Relaxed surfaces of SiMg2Te4 (I-4)

Miller indices refer to the conventional cell with roughly a = 6.2 Å, c = 11.9 Å. A slab's termination, or an adsorbate's site, needn't be the most stable one. Unless it was free, the lattice is the bulk crystal's, which may come from another functional.

A (001) slab (12 Mg, 6 Si and 24 Te atoms), relaxed in r2SCAN with the first 24 atoms held:
42
Lattice="8.6886 0 0 0 8.6886 0 0 0 32.6272" pbc="T T F"
Te 2.365 0.194 11.782
Te 1.98 4.151 11.782
Te 6.709 4.538 11.782
Te 6.324 8.495 11.782
Mg 6.516 2.172 13.262
Mg 2.172 6.516 13.262
Te 0.194 1.98 14.743
Te 4.151 2.365 14.743
Te 4.538 6.324 14.743
Te 8.495 6.709 14.743
Si 0 0 16.314
Mg 4.344 0 16.314
Mg 0 4.344 16.314
Si 4.344 4.344 16.314
Te 6.709 0.194 17.884
Te 6.324 4.151 17.884
Te 2.365 4.538 17.884
Te 1.98 8.495 17.884
Mg 2.172 2.172 19.365
Mg 6.516 6.516 19.365
Te 4.538 1.98 20.845
Te 8.495 2.365 20.845
Te 0.194 6.324 20.845
Te 4.151 6.709 20.845
Te 4.378 1.86 8.507
Te 8.655 2.485 8.507
Te 0.211 6.405 8.625
Te 4.133 6.628 8.625
Mg 6.516 6.516 9.795
Si 4.252 0.031 10.119
Mg 0.125 0.235 10.109
Mg 4.219 4.109 10.109
Si 0.093 4.313 10.119
Si 0.031 4.437 22.508
Mg 4.108 4.469 22.517
Mg 0.236 8.564 22.517
Si 4.313 8.596 22.508
Mg 6.516 2.172 22.835
Te 6.627 4.557 24.001
Te 6.406 8.476 24.001
Te 2.485 0.034 24.121
Te 1.859 4.31 24.121

A (100) slab (8 Mg, 4 Si and 16 Te atoms), relaxed in r2SCAN with the first 10 atoms held:
28
Lattice="6.1438 0 0 0 12.2048 0 0 0 26.6093" pbc="T T F"
Mg 3.072 0 11.769
Si 3.072 6.102 11.769
Mg 0 9.154 11.769
Te 1.535 4.532 13.032
Te 4.881 1.571 13.304
Te 4.335 7.673 13.305
Te 1.537 10.634 13.578
Si 0 0 14.841
Mg 3.072 3.051 14.841
Mg 0 6.102 14.841
Te 1.172 10.647 7.248
Te 4.959 1.852 7.292
Mg 2.954 0.269 8.055
Si 6.079 0.074 8.615
Te 4.531 10.675 9.976
Te 1.427 1.562 10.102
Te 4.089 4.421 10.182
Te 1.552 7.343 10.197
Mg 0.72 4.487 10.26
Mg 2.352 10.589 16.35
Te 1.52 1.241 16.413
Te 5.127 10.524 16.427
Te 1.645 7.665 16.507
Te 4.685 4.572 16.634
Si 3.136 6.177 17.995
Mg 0.118 6.372 18.555
Te 4.257 7.954 19.317
Te 1.9 4.545 19.362

A (001) slab (12 Mg, 6 Si and 24 Te atoms), relaxed in r2SCAN with the first 20 atoms held:
42
Lattice="6.1438 0 0 0 12.2876 0 0 0 31.1466" pbc="T T F"
Te 4.335 1.535 11.782
Te 1.809 4.609 11.782
Te 4.335 7.679 11.782
Te 1.809 10.752 11.782
Mg 0 3.072 13.262
Mg 0 9.216 13.262
Te 1.537 1.263 14.743
Te 4.607 4.881 14.743
Te 1.537 7.407 14.743
Te 4.607 11.025 14.743
Si 0 0 16.314
Mg 3.072 3.072 16.314
Si 0 6.144 16.314
Mg 3.072 9.216 16.314
Te 4.881 1.537 17.884
Te 1.263 4.607 17.884
Te 4.881 7.681 17.884
Te 1.263 10.751 17.884
Mg 3.072 0 19.365
Mg 3.072 6.144 19.365
Te 1.209 7.585 8.284
Te 4.928 10.838 8.291
Te 1.518 1.787 8.624
Te 4.624 4.355 8.625
Mg 3.028 6.265 9.682
Mg 3.115 12.169 9.686
Si 3.071 9.215 9.777
Si 3.071 3.072 10.144
Mg 6.102 6.162 10.238
Mg 0.041 12.268 10.238
Te 1.406 1.836 20.634
Te 4.737 10.451 20.633
Te 4.491 4.326 21.012
Te 1.653 7.962 21.01
Mg 0 0 22.217
Si 2.779 3.024 22.394
Si 3.364 9.263 22.393
Mg 0 6.145 22.643
Te 3.988 1.127 23.822
Te 2.16 11.164 23.819
Te 1.408 4.153 24.097
Te 4.731 8.132 24.097

A (102) slab (10 Mg, 5 Si and 20 Te atoms), relaxed in r2SCAN with the first 20 atoms held:
35
Lattice="6.1438 0 0 0 17.3188 0 0 0 27.3413" pbc="T T F"
Te 4.335 2.137 11.522
Mg 0 4.271 11.49
Si 0 8.601 11.49
Te 4.881 10.798 11.521
Mg 0 17.26 11.49
Te 4.609 14.87 11.65
Te 1.535 13.078 13.43
Mg 3.072 6.421 13.654
Te 1.263 8.617 13.687
Mg 3.072 10.751 13.654
Si 3.072 15.081 13.654
Te 1.809 17.278 13.686
Te 1.537 4.031 13.815
Te 4.607 2.239 15.595
Si 0 4.242 15.819
Mg 0 12.901 15.819
Mg 0 17.231 15.819
Te 4.881 6.439 15.851
Te 4.335 15.097 15.852
Te 4.609 10.511 15.98
Te 4.068 2.207 7.063
Mg 6.063 2.186 8.801
Te 1.585 0.026 9.205
Te 0.987 8.533 9.214
Si 2.991 2.137 9.28
Te 1.66 4.325 9.292
Mg 3.039 8.918 10.803
Te 4.528 6.597 11.299
Te 1.594 8.542 17.525
Mg 2.826 6.039 17.603
Te 1.131 4.03 18.034
Si 3.008 10.59 17.994
Te 1.553 12.669 18.166
Mg 6.087 10.453 18.586
Te 4.024 10.391 20.238

A (121) slab (8 Mg, 4 Si and 16 Te atoms), relaxed in r2SCAN with the first 11 atoms held:
28
Lattice="7.4908 0 0 0.0677 11.4717 0 0 0 26.4895" pbc="T T F"
Mg 1.294 10.664 11.288
Te 2.428 3.867 11.513
Si 7.491 3.29 11.958
Te 1.128 8.158 12.521
Te 0.131 1.028 13.093
Mg 4.971 0.015 13.298
Te 6.324 5.029 13.386
Mg 3.745 4.113 13.968
Te 4.947 8.787 14.194
Si 2.519 8.211 14.639
Te 3.58 1.607 15.202
Te 4.108 10.963 7.089
Mg 5.658 1.117 8.727
Te 7.481 10.373 8.891
Si 4.99 9.782 9.072
Te 4.91 7.322 9.463
Te 6.321 3.585 9.777
Te 3.922 11.441 10.836
Mg 2.753 6.597 10.878
Mg 0.357 4.409 15.601
Te 2.703 5.945 15.869
Te 1.342 9.564 16.515
Mg 6.091 9.673 16.502
Mg 2.059 0.76 17.46
Si 4.878 1.812 17.464
Te 7.285 2.581 17.591
Te 4.797 10.982 18.493
Te 3.238 3.085 18.769
